Relaxed structures: CdBr2 on Mo0.5W0.5S2

In the stack, the two sheets are strained by up to about 3% to share a cell.

The stack (Br38Cd19Mo14S56W14), relaxed in r2SCAN+rVV10:
141
Lattice="17.085 0 0 -8.542 14.7966 0 0 0 23.7441" pbc="T T F"
S 3.662 0.711 7.022
S 12.203 0.699 7.02
S 0.611 1.768 7.019
S 9.153 1.755 7.016
S 6.099 2.812 7.017
S 14.645 2.822 7.023
S 3.05 3.871 7.02
S 11.597 3.879 7.02
S -0.001 4.925 7.018
S 8.544 4.939 7.015
S -3.053 5.985 7.019
S 5.491 5.991 7.021
S 2.444 7.049 7.02
S 10.981 7.044 7.018
S -0.609 8.107 7.016
S 7.931 8.1 7.019
S -3.661 9.162 7.021
S 4.881 9.155 7.02
S 1.83 10.214 7.016
S 10.377 10.22 7.022
S -1.223 11.27 7.017
S 7.325 11.275 7.02
S -4.272 12.324 7.019
S 4.271 12.336 7.021
S -7.322 13.384 7.013
S 1.222 13.392 7.022
S -1.829 14.448 7.022
S 6.708 14.439 7.015
W 8.545 0.007 8.561
Mo 14.031 1.05 8.561
W 5.494 1.062 8.562
W 2.441 2.122 8.563
Mo 10.984 2.108 8.56
W -0.609 3.178 8.562
Mo 7.931 3.163 8.553
Mo 4.879 4.219 8.562
W 13.427 4.236 8.563
Mo 1.83 5.279 8.562
W 10.375 5.293 8.556
Mo -1.221 6.333 8.558
W 7.323 6.348 8.558
W 4.275 7.406 8.562
Mo 12.811 7.391 8.563
W 1.225 8.463 8.554
Mo 9.76 8.45 8.563
W -1.829 9.517 8.557
Mo 6.71 9.505 8.562
W -4.878 10.575 8.564
Mo 3.659 10.563 8.561
Mo 0.606 11.621 8.558
W 9.157 11.633 8.557
Mo -2.444 12.676 8.561
W 6.105 12.687 8.558
Mo -5.492 13.735 8.558
W 3.054 13.747 8.565
Mo 8.539 14.791 8.553
S 3.66 0.711 10.103
S 12.203 0.701 10.108
S 0.605 1.764 10.098
S 9.156 1.762 10.097
S 6.106 2.811 10.1
S 14.644 2.821 10.105
S 3.049 3.871 10.109
S 11.592 3.885 10.099
S 0.001 4.93 10.106
S 8.541 4.934 10.088
S -3.05 5.985 10.107
S 5.493 5.989 10.102
S 10.977 7.041 10.105
S 2.444 7.055 10.099
S -0.604 8.105 10.088
S 7.929 8.097 10.106
S -3.658 9.16 10.104
S 4.879 9.157 10.107
S 1.824 10.215 10.096
S 10.376 10.224 10.104
S -1.226 11.265 10.099
S 7.329 11.279 10.098
S -4.273 12.329 10.106
S 4.274 12.333 10.105
S -7.323 13.388 10.091
S 1.221 13.392 10.104
S -1.827 14.447 10.105
S 6.713 14.433 10.095
Br 15.146 0.439 13.564
Br 8.396 1.204 13.561
Br 1.667 1.988 13.559
Br 12 2.76 13.557
Br 5.252 3.551 13.557
Br -1.489 4.325 13.553
Br 8.857 5.104 13.571
Br 2.104 5.875 13.557
Br 12.453 6.661 13.554
Br 5.708 7.44 13.554
Br -1.044 8.22 13.569
Br 9.303 8.995 13.554
Br 2.565 9.77 13.563
Br -4.187 10.556 13.554
Br 6.149 11.334 13.557
Br -0.583 12.115 13.56
Br -7.335 12.883 13.569
Br 3.008 13.669 13.551
Br -3.734 14.445 13.553
Cd 0.31 0.171 15.168
Cd 10.652 0.947 15.166
Cd 3.907 1.727 15.167
Cd 14.248 2.507 15.166
Cd 7.501 3.285 15.168
Cd 0.76 4.065 15.167
Cd 11.102 4.843 15.167
Cd 4.356 5.622 15.166
Cd -2.388 6.4 15.167
Cd 7.953 7.181 15.167
Cd 1.21 7.957 15.168
Cd 11.55 8.737 15.165
Cd 4.806 9.515 15.166
Cd -1.938 10.294 15.167
Cd 8.403 11.071 15.167
Cd 1.661 11.853 15.167
Cd -5.083 12.63 15.166
Cd 5.254 13.409 15.167
Cd -1.489 14.187 15.167
Br 12.899 0.688 16.775
Br 6.154 1.469 16.774
Br -0.588 2.247 16.774
Br 9.751 3.025 16.774
Br 3.008 3.804 16.775
Br 13.349 4.583 16.773
Br 6.604 5.363 16.774
Br -0.14 6.141 16.774
Br 10.202 6.921 16.774
Br 3.458 7.696 16.774
Br -3.288 8.477 16.775
Br 7.055 9.257 16.773
Br 0.311 10.035 16.774
Br 10.651 10.813 16.775
Br 3.906 11.593 16.774
Br -2.835 12.369 16.773
Br 7.504 13.15 16.775
Br 0.761 13.929 16.774
Br -5.984 14.706 16.774
